Relaxed structures from a DFT study of these cases:
- Mo(CO)6 adsorbed on a full inhibitor layer of butyltrihydroxysilane (bound by Si(nBu)(OH)3 + OH* → SiC4H11O3* + H2O; 3.6 per nm²) on amorphous Al2O3 with 7.2 OH per nm²
- the reaction Mo(CO)6 → Mo(CO)5* + CO at a full inhibitor layer of butyltrihydroxysilane (bound by Si(nBu)(OH)3 + OH* → SiC4H11O3* + H2O; 3.6 per nm²) on amorphous Al2O3 with 7.2 OH per nm²
- the reaction [C4H11O3Si]* + Mo(CO)6 → [C4H11O3Si]Mo(CO)5* + CO at a full inhibitor layer of butyltrihydroxysilane (bound by Si(nBu)(OH)3 + OH* → SiC4H11O3* + H2O; 3.6 per nm²) on amorphous Al2O3 with 7.2 OH per nm²
- Mo(CO)6 adsorbed on a full inhibitor layer of butyltrihydroxysilane (bound by Si(nBu)(OH)3 + OH* → SiC4H11O3* + H2O; 3.6 per nm²), less one molecule per cell, on amorphous Al2O3 with 7.2 OH per nm²
- the reaction [C4H11O3Si]* + Mo(CO)6 → [C4H11O3Si]Mo(CO)5* + CO at a full inhibitor layer of butyltrihydroxysilane (bound by Si(nBu)(OH)3 + OH* → SiC4H11O3* + H2O; 3.6 per nm²), less one molecule per cell, on amorphous Al2O3 with 7.2 OH per nm²
- the reaction Mo(CO)6 → Mo(CO)5* + CO at a full inhibitor layer of butyltrihydroxysilane (bound by Si(nBu)(OH)3 + OH* → SiC4H11O3* + H2O; 3.6 per nm²), less one molecule per cell, on amorphous Al2O3 with 7.2 OH per nm²

They can include metastable forms and reference structures, such as a clean host or a free molecule. Learned potentials proposed many of the starting structures, and made any amorphous part.

A slab (Al36C22H54MoO75Si4), relaxed in r2SCAN+rVV10 with the first 52 atoms held:
192
Lattice="10.3634 0 0 -0.0736 10.699 0 0 0 37.5" pbc="T T F"
H 0.559 4.656 6
H 9.607 0.713 6.199
H 5.632 10.403 6.731
O 0.467 5.129 6.829
O 9.748 10.666 6.761
H 9.216 6.821 7.071
O 5.081 10.394 7.52
H 5.85 3.325 7.611
H 1.074 0.032 7.696
O 8.667 6.339 7.703
O 9.895 2.857 7.856
O 7.309 9.059 7.923
O 7.394 1.112 8.008
O 5.21 2.731 8.013
O 2.407 3.369 8.13
Al 9.449 4.684 8.081
Al 1.776 5.05 8.104
O 2.843 6.349 8.106
Al 8.641 10.293 8.097
O 1.708 0.529 8.281
Al 1.059 2.227 8.485
Al 5.694 1.061 8.626
O 7.882 4.029 8.639
O 9.609 8.793 8.656
Al 8.473 2.212 8.85
Al 5.698 9.097 8.78
Al 8.071 7.672 8.858
O 3.776 9.044 9.201
Al 3.864 3.176 9.336
O 0.419 4.942 9.326
O 9.387 0.712 9.424
Al 3.141 7.388 9.432
O 4.031 1.361 9.509
O 6.329 7.542 9.528
Al 2.936 10.63 9.5
O 5.972 10.427 9.972
Al 6.879 4.149 10.114
O 0.801 2.328 10.245
O 5.134 4.168 10.174
Al 10.305 8.272 10.16
O 1.593 7.613 10.329
O 9.011 7.104 10.36
O 7.605 2.534 10.503
O 2.728 4.054 10.619
Al 0.226 0.58 10.739
O 4.096 6.629 10.674
Al 0.954 4.024 10.782
O 1.936 10.629 10.955
O 7.274 5.504 11.122
Al 5.875 6.843 11.183
O 9.971 9.604 11.252
Al 4.009 4.947 11.604
Al 8.879 5.956 11.723
Al 5.938 10.126 11.665
O 10.046 4.565 11.958
Al 8.062 1.802 12.06
Al 1.97 7.255 12.088
O 9.793 1.36 12.186
O 6.365 8.412 12.195
O 7.071 0.463 12.522
O 2.464 5.631 12.568
O 5.235 5.952 12.617
O 4.423 10.501 12.553
O 4.508 3.542 12.716
O 0.244 7.425 12.68
Al 2.553 10.366 12.705
Al 10.058 9.128 12.904
O 2.732 8.5 13.087
O 7.639 3.093 13.169
O 2.291 1.436 13.265
O 0.875 10.21 13.526
O 8.586 5.946 13.555
Al 0.424 1.198 13.672
Al 6.004 3.292 13.711
Al 3.475 2.587 13.765
Al 9.646 4.392 13.8
Al 7.034 8.459 13.874
O 8.781 8.631 13.993
Al 5.151 0.167 14.188
O 0.277 2.91 14.323
Al 2.264 5.338 14.312
Al 5.112 6.111 14.315
O 5.03 1.896 14.46
O 0.551 5.506 14.536
Al 9.932 7.033 14.486
H 1.182 3.24 14.657
O 9.367 0.898 14.814
O 2.661 3.724 14.811
O 6.482 9.937 14.769
O 5.977 4.642 14.887
O 3.481 6.55 14.861
O 6.46 7.113 14.852
O 3.56 10.1 14.922
Al 2.777 8.298 14.971
O 0.941 8.067 15.203
O 8.649 4.109 15.323
Al 7.566 5.584 15.257
Al 7.957 10.686 15.512
Al 9.1 2.456 15.716
H 3.234 10.589 15.7
O 8.966 6.701 16.003
H 0.74 8.396 16.089
O 7.493 1.636 16.195
H 2.49 2.425 16.255
H 5.532 3.63 16.512
O 2.177 1.552 16.551
O 2.979 8.351 16.728
O 8.361 9.719 16.853
H 5.849 8.342 17.149
O 10.07 2.431 17.165
O 7.252 5.581 17.184
O 5.293 0.699 17.288
H 9.183 9.952 17.308
O 5.815 3.326 17.393
Si 6.467 1.817 17.481
H 5.469 10.458 17.485
H 6.838 4.771 17.557
Si 8.795 6.205 17.562
Si 0.978 1.592 17.703
H 9.908 4.186 17.675
O 5.386 8.844 17.83
O 0.515 10.697 17.899
H 3.286 5.524 18.008
O 9.795 5.059 18.096
Si 3.756 8.572 18.097
H 4.971 5.888 18.321
H 1.269 10.211 18.277
H 8.214 8.379 18.421
H 3.707 0.067 18.471
C 3.985 5.827 18.797
C 8.708 7.506 18.849
O 3.227 9.961 18.828
H 8.125 0.926 19.007
C 7.339 1.685 19.101
H 1.905 3.35 19.091
H 9.738 7.813 19.082
C 1.576 2.325 19.29
H 7.865 2.63 19.292
C 3.573 7.205 19.324
H 4.082 3.768 19.399
H 2.471 1.779 19.615
H 2.54 7.169 19.687
C 4.022 4.747 19.88
H 6.93 6.911 19.908
H 5.996 0.34 20.135
C 7.987 7.088 20.134
H 10.122 3.069 20.185
H 4.193 7.485 20.183
C 6.423 1.34 20.282
H 5.569 2.028 20.32
C 0.543 2.342 20.426
H 3.07 4.77 20.421
H 6.135 4.751 20.364
H 0.044 1.368 20.508
H 8.385 6.144 20.524
H 7.622 9.084 20.831
C 5.171 4.872 20.868
O 0.531 6.023 20.958
C 8.088 8.166 21.208
H 5.183 5.844 21.368
H 9.146 8.409 21.362
H 8.035 0.733 21.562
C 7.157 1.387 21.617
H 5.106 4.107 21.645
H 1.742 3.617 21.67
H 7.547 2.4 21.771
C 1.161 2.696 21.776
C 0.885 6.438 21.962
H 1.883 1.918 22.053
H 6.381 7.571 22.402
O 3.877 8.818 22.385
C 7.449 7.76 22.528
H 9.792 3.671 22.642
H 5.84 10.657 22.665
C 6.281 0.979 22.791
H 5.409 1.633 22.878
C 0.126 2.862 22.879
H 7.899 6.841 22.916
C 3.059 8.191 22.875
H 9.901 1.952 23.008
H 7.559 8.537 23.286
O 10.139 9.766 23.633
H 6.828 1.026 23.735
C 0.395 8.808 23.676
H 0.594 3.092 23.84
Mo 1.558 7.117 23.778
C 2.763 5.453 23.889
O 3.43 4.529 23.959
C 0.018 6.113 24.697
O 9.517 5.568 25.206
C 2.253 7.711 25.617
O 2.642 8.034 26.64

A slab (Al36C22H54MoO75Si4), relaxed in r2SCAN+rVV10 with the first 52 atoms held:
192
Lattice="10.3634 0 0 -0.0736 10.699 0 0 0 37.5" pbc="T T F"
H 0.559 4.656 6
H 9.607 0.713 6.199
H 5.632 10.403 6.731
O 0.467 5.129 6.829
O 9.748 10.666 6.761
H 9.216 6.821 7.071
O 5.081 10.394 7.52
H 5.85 3.325 7.611
H 1.074 0.032 7.696
O 8.667 6.339 7.703
O 9.895 2.857 7.856
O 7.309 9.059 7.923
O 7.394 1.112 8.008
O 5.21 2.731 8.013
O 2.407 3.369 8.13
Al 9.449 4.684 8.081
Al 1.776 5.05 8.104
O 2.843 6.349 8.106
Al 8.641 10.293 8.097
O 1.708 0.529 8.281
Al 1.059 2.227 8.485
Al 5.694 1.061 8.626
O 7.882 4.029 8.639
O 9.609 8.793 8.656
Al 8.473 2.212 8.85
Al 5.698 9.097 8.78
Al 8.071 7.672 8.858
O 3.776 9.044 9.201
Al 3.864 3.176 9.336
O 0.419 4.942 9.326
O 9.387 0.712 9.424
Al 3.141 7.388 9.432
O 4.031 1.361 9.509
O 6.329 7.542 9.528
Al 2.936 10.63 9.5
O 5.972 10.427 9.972
Al 6.879 4.149 10.114
O 0.801 2.328 10.245
O 5.134 4.168 10.174
Al 10.305 8.272 10.16
O 1.593 7.613 10.329
O 9.011 7.104 10.36
O 7.605 2.534 10.503
O 2.728 4.054 10.619
Al 0.226 0.58 10.739
O 4.096 6.629 10.674
Al 0.954 4.024 10.782
O 1.936 10.629 10.955
O 7.274 5.504 11.122
Al 5.875 6.843 11.183
O 9.971 9.604 11.252
Al 4.009 4.947 11.604
Al 5.909 10.102 11.637
Al 8.881 5.953 11.727
O 10.047 4.565 11.952
Al 8.017 1.813 12.085
Al 1.987 7.26 12.083
O 9.741 1.325 12.191
O 6.401 8.437 12.205
O 4.398 10.508 12.473
O 6.892 0.544 12.582
O 2.483 5.643 12.575
O 5.231 5.985 12.62
O 4.517 3.562 12.741
O 0.264 7.418 12.667
Al 2.562 10.388 12.691
Al 10.097 9.119 12.901
O 2.731 8.525 13.065
O 7.647 3.112 13.19
O 2.304 1.438 13.29
O 0.883 10.226 13.531
O 8.601 5.944 13.559
Al 0.403 1.203 13.673
Al 3.501 2.582 13.797
Al 6.014 3.33 13.76
Al 9.65 4.389 13.804
Al 7.089 8.484 13.892
Al 5.342 0.229 14.009
O 8.833 8.622 13.994
O 0.296 2.919 14.271
Al 2.284 5.366 14.321
Al 5.14 6.138 14.323
O 5.069 1.9 14.458
O 0.567 5.504 14.532
Al 9.961 7.033 14.476
H 1.199 3.253 14.601
O 2.669 3.745 14.808
O 6.59 9.975 14.792
O 9.36 0.93 14.851
O 6.022 4.697 14.873
O 3.502 6.59 14.876
O 6.488 7.153 14.858
Al 2.836 8.345 14.94
O 3.811 10.039 14.86
O 0.997 8.056 15.183
Al 7.583 5.574 15.286
O 8.688 4.116 15.357
Al 8.069 0.02 15.623
Al 9.14 2.477 15.799
H 3.696 10.331 15.778
O 8.995 6.738 15.995
H 0.791 8.394 16.063
H 2.573 2.761 16.264
O 7.566 1.646 16.377
H 5.734 7.8 16.622
O 3.003 8.584 16.719
O 2.581 1.943 16.807
O 8.415 9.722 16.963
O 10.31 2.465 17.089
O 7.299 5.552 17.221
H 4.414 2.219 17.252
H 9.291 9.896 17.334
O 5.334 7.39 17.403
H 1.628 10.112 17.402
O 0.844 10.687 17.391
H 6.503 6.066 17.506
O 5.257 2.593 17.557
H 10.094 4.334 17.579
Si 8.82 6.26 17.555
Si 1.194 1.606 17.659
Si 6.61 1.741 17.752
H 6.893 10.259 17.936
O 6.198 0.161 18.033
O 9.904 5.167 18.042
Si 3.869 7.991 17.954
H 3.027 5.717 18.175
H 7.846 8.16 18.685
H 8.248 3.277 18.769
C 3.054 6.591 18.84
H 4.779 9.856 18.813
C 8.631 7.449 18.944
H 2.007 6.85 19.032
C 7.593 2.478 19.131
H 9.545 8.036 19.092
O 4.147 9.158 19.056
H 3.538 1.374 19.538
H 8.269 1.695 19.5
C 1.453 1.941 19.453
H 1.63 3.013 19.582
H 2.439 0.054 19.85
H 6.194 3.905 19.931
C 2.599 1.119 20.049
H 0.516 1.729 19.981
H 4.83 6.067 19.958
H 7.368 6.087 20.06
H 3.346 4.132 20.201
C 3.763 6.234 20.153
C 8.279 6.677 20.228
C 6.724 3.01 20.276
H 1.094 5.237 20.326
H 9.073 5.958 20.444
H 5.937 2.291 20.535
H 7.148 9.312 20.519
H 3.712 7.095 20.828
C 3.195 5.003 20.851
H 5.998 8.085 21.033
O 9.492 10.63 21.15
C 1.721 5.14 21.214
H 8.39 3.954 21.257
C 6.937 8.576 21.299
C 2.803 1.296 21.549
C 7.527 3.337 21.53
C 8.066 7.564 21.452
H 4.861 0.616 21.581
H 9.008 8.076 21.679
H 3.026 2.345 21.772
H 1.366 4.272 21.772
H 3.778 4.808 21.757
H 1.558 6.024 21.84
H 7.942 2.405 21.935
H 3.615 10.045 21.889
C 3.913 0.398 22.081
H 1.861 1.07 22.066
H 6.315 4.995 22.21
H 6.768 9.128 22.227
C 9.52 0.022 22.288
H 7.86 6.916 22.309
C 6.693 4.041 22.59
H 5.829 3.436 22.875
H 4.064 0.528 23.152
H 7.271 4.249 23.493
O 0.096 3.261 23.946
C 10.124 2.178 24.081
Mo 9.488 0.238 24.329
C 7.532 0.861 24.305
O 6.438 1.186 24.34
C 0.979 10.228 24.442
O 2.032 9.8 24.539
C 8.734 9.019 24.611
O 8.346 7.963 24.8
C 9.52 0.514 26.364
O 9.541 0.676 27.494

A slab (Al36C22H54MoO75Si4), relaxed in r2SCAN+rVV10 with the first 52 atoms held:
192
Lattice="10.3634 0 0 -0.0736 10.699 0 0 0 37.5" pbc="T T F"
H 0.559 4.656 6
H 9.607 0.713 6.199
H 5.632 10.403 6.731
O 0.467 5.129 6.829
O 9.748 10.666 6.761
H 9.216 6.821 7.071
O 5.081 10.394 7.52
H 5.85 3.325 7.611
H 1.074 0.032 7.696
O 8.667 6.339 7.703
O 9.895 2.857 7.856
O 7.309 9.059 7.923
O 7.394 1.112 8.008
O 5.21 2.731 8.013
O 2.407 3.369 8.13
Al 9.449 4.684 8.081
Al 1.776 5.05 8.104
O 2.843 6.349 8.106
Al 8.641 10.293 8.097
O 1.708 0.529 8.281
Al 1.059 2.227 8.485
Al 5.694 1.061 8.626
O 7.882 4.029 8.639
O 9.609 8.793 8.656
Al 8.473 2.212 8.85
Al 5.698 9.097 8.78
Al 8.071 7.672 8.858
O 3.776 9.044 9.201
Al 3.864 3.176 9.336
O 0.419 4.942 9.326
O 9.387 0.712 9.424
Al 3.141 7.388 9.432
O 4.031 1.361 9.509
O 6.329 7.542 9.528
Al 2.936 10.63 9.5
O 5.972 10.427 9.972
Al 6.879 4.149 10.114
O 0.801 2.328 10.245
O 5.134 4.168 10.174
Al 10.305 8.272 10.16
O 1.593 7.613 10.329
O 9.011 7.104 10.36
O 7.605 2.534 10.503
O 2.728 4.054 10.619
Al 0.226 0.58 10.739
O 4.096 6.629 10.674
Al 0.954 4.024 10.782
O 1.936 10.629 10.955
O 7.274 5.504 11.122
Al 5.875 6.843 11.183
O 9.971 9.604 11.252
Al 4.009 4.947 11.604
Al 8.88 5.956 11.725
Al 5.934 10.122 11.656
O 10.044 4.563 11.956
Al 8.053 1.806 12.067
Al 1.969 7.252 12.084
O 9.781 1.346 12.193
O 6.376 8.418 12.197
O 7.009 0.501 12.546
O 4.42 10.504 12.521
O 2.47 5.634 12.575
O 5.233 5.96 12.621
O 4.518 3.543 12.708
O 0.242 7.415 12.673
Al 2.561 10.376 12.701
Al 10.07 9.123 12.905
O 2.73 8.504 13.07
O 7.653 3.11 13.169
O 2.29 1.444 13.251
O 0.883 10.209 13.529
O 8.579 5.941 13.558
Al 0.425 1.194 13.682
Al 6.01 3.305 13.709
Al 3.482 2.588 13.755
Al 9.627 4.378 13.8
Al 7.043 8.457 13.88
O 8.79 8.623 13.991
Al 5.21 0.186 14.131
O 0.271 2.906 14.318
Al 2.26 5.345 14.32
Al 5.108 6.12 14.319
O 5.044 1.904 14.454
O 0.542 5.493 14.535
Al 9.927 7.023 14.484
H 1.172 3.241 14.648
O 9.37 0.89 14.832
O 2.673 3.73 14.802
O 6.513 9.938 14.777
O 5.974 4.65 14.885
O 3.478 6.569 14.876
O 6.458 7.12 14.86
Al 2.776 8.329 14.943
O 3.616 10.106 14.874
O 0.942 8.051 15.185
O 8.64 4.098 15.335
Al 7.56 5.579 15.268
Al 7.982 10.663 15.556
Al 9.1 2.447 15.74
H 3.317 10.561 15.683
O 8.954 6.702 16.005
H 2.504 2.366 16.146
H 0.767 8.357 16.084
O 7.507 1.604 16.241
O 2.144 1.506 16.431
H 5.51 3.573 16.535
O 2.927 8.486 16.701
O 8.389 9.667 16.879
H 5.927 8.325 17.016
O 10.092 2.441 17.171
O 7.243 5.58 17.193
O 5.309 0.69 17.408
O 5.829 3.308 17.414
H 9.159 9.931 17.398
Si 6.49 1.803 17.536
H 5.473 10.432 17.502
H 6.829 4.767 17.561
Si 8.785 6.216 17.566
Si 1.058 1.666 17.676
H 9.93 4.214 17.658
O 5.423 8.78 17.702
H 4.312 6.004 17.928
Si 3.838 8.343 18
O 0.662 0.116 18.083
O 9.806 5.081 18.089
H 1.334 10.263 18.364
H 1.994 3.649 18.666
H 2.789 6.251 18.743
C 3.818 6.625 18.692
H 7.843 8.148 18.675
H 9.577 8.123 18.836
C 8.686 7.486 18.888
H 8.263 1.039 19.001
H 3.797 10.323 19.029
C 7.425 1.735 19.128
C 1.778 2.649 19.069
O 3.36 9.467 19.12
H 7.886 2.715 19.306
H 2.745 2.24 19.38
H 5.591 4.6 19.695
H 10.202 3.092 19.919
C 4.521 6.435 20.039
H 5.457 7.007 20.069
H 6.185 0.311 20.177
H 3.923 4.374 20.153
C 6.589 1.318 20.342
C 0.83 2.783 20.268
C 8.579 6.889 20.297
C 4.813 4.973 20.37
H 7.74 6.181 20.353
H 5.721 1.978 20.451
H 9.478 6.305 20.517
O 1.302 7.723 20.581
H 0.689 1.801 20.74
H 1.446 4.758 20.828
H 3.891 6.858 20.828
H 7.411 8.441 21.226
H 9.13 8.759 21.194
C 1.301 3.786 21.316
O 3.431 0.943 21.388
C 8.39 7.967 21.361
H 8.289 0.698 21.491
C 1.671 8.261 21.517
C 7.401 1.324 21.633
H 2.282 3.483 21.698
H 7.773 2.338 21.818
C 5.231 4.766 21.818
C 3.051 0.078 22.03
H 5.461 3.719 22.026
H 9.704 4.273 22.102
H 6.115 5.358 22.065
C 0.312 3.926 22.465
H 4.433 5.073 22.501
H 6.191 10.504 22.673
C 6.612 0.829 22.836
C 8.522 7.425 22.777
H 9.517 7.003 22.938
H 5.733 1.454 23.018
H 0.15 2.966 22.963
H 7.798 6.629 22.964
O 5.231 7.953 23.097
C 4.176 8.391 23.112
H 0.659 4.636 23.218
Mo 2.31 9.243 23.21
C 0.485 10.164 23.395
O 9.922 0.002 23.522
H 8.354 8.203 23.525
H 7.219 0.833 23.742
C 1.66 7.679 24.378
C 2.94 10.27 24.872
O 1.305 6.811 25.028
O 3.37 0.147 25.79

A slab (Al36C16H54O69Si4), relaxed in r2SCAN+rVV10 with the first 52 atoms held:
179
Lattice="10.3634 0 0 -0.0736 10.699 0 0 0 32.5" pbc="T T F"
H 0.559 4.656 6
H 9.607 0.713 6.199
H 5.632 10.403 6.731
O 0.467 5.129 6.829
O 9.748 10.666 6.761
H 9.216 6.821 7.071
O 5.081 10.394 7.52
H 5.85 3.325 7.611
H 1.074 0.032 7.696
O 8.667 6.339 7.703
O 9.895 2.857 7.856
O 7.309 9.059 7.923
O 7.394 1.112 8.008
O 5.21 2.731 8.013
O 2.407 3.369 8.13
Al 9.449 4.684 8.081
Al 1.776 5.05 8.104
O 2.843 6.349 8.106
Al 8.641 10.293 8.097
O 1.708 0.529 8.281
Al 1.059 2.227 8.485
Al 5.694 1.061 8.626
O 7.882 4.029 8.639
O 9.609 8.793 8.656
Al 8.473 2.212 8.85
Al 5.698 9.097 8.78
Al 8.071 7.672 8.858
O 3.776 9.044 9.201
Al 3.864 3.176 9.336
O 0.419 4.942 9.326
O 9.387 0.712 9.424
Al 3.141 7.388 9.432
O 4.031 1.361 9.509
O 6.329 7.542 9.528
Al 2.936 10.63 9.5
O 5.972 10.427 9.972
Al 6.879 4.149 10.114
O 0.801 2.328 10.245
O 5.134 4.168 10.174
Al 10.305 8.272 10.16
O 1.593 7.613 10.329
O 9.011 7.104 10.36
O 7.605 2.534 10.503
O 2.728 4.054 10.619
Al 0.226 0.58 10.739
O 4.096 6.629 10.674
Al 0.954 4.024 10.781
O 1.936 10.629 10.955
O 7.274 5.504 11.122
Al 5.875 6.843 11.183
O 9.971 9.604 11.252
Al 4.009 4.947 11.604
Al 8.882 5.955 11.722
Al 5.939 10.128 11.666
O 10.044 4.559 11.957
Al 8.069 1.802 12.059
Al 1.967 7.25 12.083
O 9.798 1.355 12.197
O 6.367 8.411 12.193
O 7.073 0.469 12.516
O 2.465 5.631 12.57
O 5.232 5.951 12.619
O 4.424 10.504 12.552
O 4.514 3.542 12.709
O 0.238 7.415 12.668
Al 2.554 10.369 12.702
Al 10.058 9.122 12.904
O 2.73 8.497 13.074
O 7.657 3.098 13.174
O 2.287 1.435 13.262
O 0.878 10.199 13.531
O 8.58 5.935 13.555
Al 0.423 1.183 13.692
Al 6.01 3.292 13.705
Al 3.477 2.585 13.754
Al 9.623 4.371 13.798
Al 7.033 8.455 13.874
O 8.783 8.618 13.994
Al 5.15 0.166 14.194
O 0.259 2.894 14.335
Al 2.258 5.334 14.313
Al 5.108 6.113 14.315
O 5.036 1.899 14.446
O 0.542 5.488 14.527
Al 9.928 7.019 14.472
H 1.162 3.231 14.662
O 9.366 0.867 14.849
O 2.66 3.719 14.802
O 6.464 7.105 14.847
O 6.484 9.932 14.76
O 5.974 4.64 14.888
O 3.475 6.555 14.873
Al 2.77 8.308 14.949
O 3.562 10.092 14.904
O 0.936 8.048 15.186
O 8.638 4.102 15.34
Al 7.562 5.586 15.262
Al 7.939 10.668 15.546
Al 9.09 2.443 15.731
H 3.259 10.551 15.711
O 8.971 6.7 15.997
H 0.736 8.397 16.064
O 7.481 1.625 16.208
H 2.475 2.342 16.184
O 2.104 1.48 16.441
H 5.57 3.674 16.463
O 2.938 8.438 16.709
O 8.248 9.673 16.904
O 5.203 0.739 17.167
O 10.06 2.408 17.181
O 7.273 5.592 17.212
Si 6.392 1.812 17.444
O 5.811 3.35 17.352
H 9.043 9.883 17.41
Si 8.839 6.187 17.547
H 5.941 8.541 17.539
H 9.944 4.158 17.647
H 6.859 4.779 17.576
H 5.207 10.54 17.567
Si 0.998 1.575 17.672
H 4.186 5.911 17.85
O 0.588 0.008 17.985
O 9.847 5.039 18.061
Si 3.706 8.283 18.084
O 5.241 8.942 18.069
H 1.24 10.181 18.364
C 3.798 6.527 18.673
H 7.988 8.148 18.678
H 2.769 6.175 18.834
H 9.721 8.087 18.784
H 1.996 3.438 18.864
C 8.82 7.465 18.868
H 8.105 1.02 18.973
C 7.208 1.638 19.098
O 2.89 9.273 19.141
C 1.667 2.436 19.172
H 7.574 2.629 19.403
H 2.566 1.928 19.544
H 4.94 4.189 19.587
H 5.677 6.584 19.743
H 10.041 2.95 19.844
H 6.02 0.034 19.915
C 4.637 6.287 19.933
H 3.38 9.629 19.885
C 6.329 1.046 20.205
H 5.406 1.632 20.312
C 0.606 2.56 20.275
H 7.925 6.136 20.337
C 8.727 6.885 20.284
C 4.593 4.835 20.402
H 9.65 6.348 20.529
H 3.549 4.559 20.581
H 0.363 1.564 20.665
H 4.284 6.935 20.748
H 1.25 4.461 21.021
H 7.526 8.481 21.059
C 8.458 7.967 21.323
H 9.25 8.723 21.258
H 7.972 0.418 21.432
C 1.01 3.471 21.427
H 6.476 4.758 21.493
C 7.04 0.982 21.551
C 5.41 4.579 21.663
H 7.333 1.995 21.85
H 1.932 3.096 21.888
H 5.301 3.548 22.006
H 9.369 4.02 22.036
H 5.854 10.012 22.376
C 10.278 3.599 22.476
H 5.093 5.235 22.479
C 6.182 0.345 22.635
C 8.368 7.424 22.742
H 5.245 0.894 22.767
H 7.565 6.688 22.829
H 10.018 2.624 22.896
H 9.299 6.931 23.033
H 0.215 4.248 23.3
H 8.171 8.219 23.464
H 6.693 0.328 23.599

A slab (Al36C16H54O69Si4), relaxed in r2SCAN+rVV10 with the first 52 atoms held:
179
Lattice="10.3634 0 0 -0.0736 10.699 0 0 0 32.5" pbc="T T F"
H 0.559 4.656 6
H 9.607 0.713 6.199
H 5.632 10.403 6.731
O 0.467 5.129 6.829
O 9.748 10.666 6.761
H 9.216 6.821 7.071
O 5.081 10.394 7.52
H 5.85 3.325 7.611
H 1.074 0.032 7.696
O 8.667 6.339 7.703
O 9.895 2.857 7.856
O 7.309 9.059 7.923
O 7.394 1.112 8.008
O 5.21 2.731 8.013
O 2.407 3.369 8.13
Al 9.449 4.684 8.081
Al 1.776 5.05 8.104
O 2.843 6.349 8.106
Al 8.641 10.293 8.097
O 1.708 0.529 8.281
Al 1.059 2.227 8.485
Al 5.694 1.061 8.626
O 7.882 4.029 8.639
O 9.609 8.793 8.656
Al 8.473 2.212 8.85
Al 5.698 9.097 8.78
Al 8.071 7.672 8.858
O 3.776 9.044 9.201
Al 3.864 3.176 9.336
O 0.419 4.942 9.326
O 9.387 0.712 9.424
Al 3.141 7.388 9.432
O 4.031 1.361 9.509
O 6.329 7.542 9.528
Al 2.936 10.63 9.5
O 5.972 10.427 9.972
Al 6.879 4.149 10.114
O 0.801 2.328 10.245
O 5.134 4.168 10.174
Al 10.305 8.272 10.16
O 1.593 7.613 10.329
O 9.011 7.104 10.36
O 7.605 2.534 10.503
O 2.728 4.054 10.619
Al 0.226 0.58 10.739
O 4.096 6.629 10.674
Al 0.954 4.024 10.781
O 1.936 10.629 10.955
O 7.274 5.504 11.122
Al 5.875 6.843 11.183
O 9.971 9.604 11.252
Al 4.009 4.947 11.604
Al 8.878 5.954 11.72
Al 5.931 10.125 11.662
O 10.045 4.563 11.955
Al 8.054 1.804 12.065
Al 1.976 7.256 12.088
O 9.783 1.349 12.192
O 6.37 8.417 12.197
O 7.028 0.489 12.539
O 4.417 10.503 12.543
O 2.469 5.633 12.57
O 5.237 5.953 12.618
O 4.509 3.545 12.717
O 0.251 7.425 12.676
Al 2.555 10.37 12.704
Al 10.064 9.128 12.903
O 2.735 8.503 13.084
O 7.646 3.102 13.17
O 2.29 1.436 13.272
O 8.588 5.947 13.549
O 0.877 10.209 13.529
Al 0.419 1.193 13.681
Al 6.006 3.301 13.71
Al 3.478 2.587 13.77
Al 9.639 4.389 13.797
Al 7.043 8.461 13.88
O 8.79 8.628 13.99
Al 5.185 0.179 14.162
O 0.271 2.907 14.319
Al 2.266 5.339 14.314
Al 5.115 6.116 14.316
O 5.039 1.902 14.458
O 0.551 5.499 14.53
Al 9.942 7.032 14.472
H 1.173 3.238 14.656
O 9.366 0.892 14.836
O 2.664 3.725 14.814
O 6.502 9.939 14.777
O 5.98 4.647 14.892
O 3.485 6.553 14.865
O 6.467 7.114 14.85
O 3.596 10.094 14.915
Al 2.789 8.306 14.968
O 0.953 8.06 15.196
O 8.645 4.114 15.322
Al 7.571 5.593 15.26
Al 7.963 10.678 15.554
Al 9.092 2.461 15.723
H 3.293 10.572 15.708
O 8.973 6.716 15.987
H 0.757 8.369 16.089
O 7.498 1.632 16.226
H 2.502 2.418 16.265
H 5.564 3.662 16.499
O 2.171 1.558 16.579
O 2.974 8.369 16.729
O 8.335 9.693 16.894
O 10.067 2.475 17.162
O 7.29 5.595 17.198
O 5.263 0.72 17.269
H 5.814 8.366 17.255
O 5.819 3.347 17.385
H 9.118 9.943 17.401
Si 6.443 1.828 17.489
Si 8.84 6.225 17.546
H 5.422 10.484 17.504
H 9.957 4.212 17.64
H 6.868 4.796 17.58
Si 0.98 1.664 17.733
O 5.331 8.878 17.914
O 0.567 0.096 18.03
H 3.751 5.552 18.046
O 9.863 5.091 18.059
Si 3.693 8.605 18.127
H 3.627 0.108 18.447
H 1.26 10.309 18.386
H 7.943 8.178 18.643
H 5.239 6.185 18.722
H 9.676 8.145 18.781
O 3.153 10.008 18.824
H 1.858 3.558 18.944
C 8.783 7.511 18.855
H 8.154 1.047 19.031
C 4.195 5.953 18.965
C 7.261 1.674 19.139
C 1.552 2.55 19.254
H 7.629 2.662 19.444
C 3.461 7.243 19.356
H 2.393 7.034 19.493
H 4.469 3.922 19.603
H 2.446 2.08 19.681
H 9.893 3.033 19.838
H 6.043 0.08 19.943
C 4.171 4.875 20.049
C 6.352 1.092 20.23
H 5.427 1.678 20.31
C 0.444 2.66 20.31
H 7.881 6.175 20.309
C 8.674 6.934 20.27
H 3.828 7.614 20.32
H 3.143 4.746 20.396
H 9.598 6.409 20.534
H 0.202 1.662 20.695
H 6.123 5.203 20.934
H 7.433 8.511 21.023
H 1.006 4.58 21.075
C 5.073 5.173 21.239
C 8.368 8.011 21.304
H 9.148 8.78 21.257
H 7.969 0.489 21.504
C 0.785 3.583 21.474
C 7.026 1.039 21.595
H 4.838 6.134 21.702
H 7.296 2.056 21.902
H 1.701 3.236 21.964
H 9.11 4.075 22.016
H 4.978 4.406 22.01
H 5.832 10.058 22.382
C 10.015 3.68 22.486
C 6.146 0.391 22.654
C 8.26 7.46 22.718
H 5.202 0.93 22.762
H 7.474 6.704 22.784
H 9.771 2.698 22.898
H 9.196 6.988 23.026
H 10.27 4.339 23.318
H 8.028 8.246 23.439
H 6.634 0.373 23.63
